Relaxed surfaces of MgSeO3 (R-3)

Miller indices refer to the conventional cell with roughly a = 5.0 Å, c = 17.9 Å. A slab's termination, or an adsorbate's site, needn't be the most stable one. Unless it was free, the lattice is the bulk crystal's, which may come from another functional.

A (0001) slab (6 Mg, 18 O and 6 Se atoms), relaxed in r2SCAN+rVV10:
30
Lattice="4.9475 0 0 -2.4737 4.2847 0 0 0 30.0995" pbc="T T F"
Se 0 0 7.073
O 1.552 0.001 7.783
O 4.17 1.344 7.783
O 1.699 2.94 7.783
Mg 2.474 1.428 8.95
Mg 0 2.856 8.94
O 0.776 1.346 10.108
O -1.696 2.94 10.108
O 0.92 4.283 10.108
Se 0 0 10.822
Se 0 2.856 13.174
O -0.775 1.51 13.887
O 1.554 2.859 13.887
O -0.779 4.201 13.887
Mg 2.474 1.428 15.042
Mg 0 0 15.057
O 0.779 1.512 16.212
O -1.554 2.854 16.212
O 0.775 4.203 16.212
Se 0 2.856 16.926
Se 2.474 1.428 19.277
O 1.698 0.082 19.991
O 4.028 1.43 19.991
O 1.696 2.773 19.991
Mg 0 0 21.15
Mg 0 2.856 21.159
O 3.251 0.084 22.317
O 0.921 1.427 22.317
O 3.249 2.773 22.317
Se 2.474 1.428 23.026

A (0001) slab (8 Mg, 24 O and 8 Se atoms), relaxed in r2SCAN+rVV10 with the first 12 atoms held:
40
Lattice="4.9475 0 0 -2.4737 4.2847 0 0 0 36.1253" pbc="T T F"
Mg 2.474 1.428 15.041
Mg 0 0 15.058
O 0.773 1.521 16.207
O -1.543 2.854 16.207
O 0.77 4.194 16.207
Se 0 2.856 16.914
Se 2.474 1.428 19.211
O 1.704 0.091 19.919
O 4.017 1.43 19.919
O 1.701 2.763 19.919
Mg 0 0 21.067
Mg 0 2.856 21.084
Se 0 0 7.073
O 1.552 0.001 7.783
O 4.17 1.344 7.783
O 1.699 2.94 7.783
Mg 2.474 1.428 8.95
Mg 0 2.856 8.94
O 0.776 1.346 10.108
O -1.696 2.94 10.108
O 0.92 4.283 10.108
Se 0 0 10.822
Se 0 2.856 13.174
O -0.775 1.51 13.887
O 1.554 2.859 13.887
O -0.779 4.201 13.887
O 3.253 0.084 22.238
O 0.92 1.426 22.238
O 3.249 2.775 22.238
Se 2.474 1.428 22.952
Se 0 0 25.303
O 1.554 0.001 26.017
O 4.169 1.345 26.017
O 1.698 2.938 26.017
Mg 2.474 1.428 27.185
Mg 0 2.856 27.175
O 0.775 1.345 28.342
O -1.697 2.941 28.342
O 0.921 4.283 28.342
Se 0 0 29.052
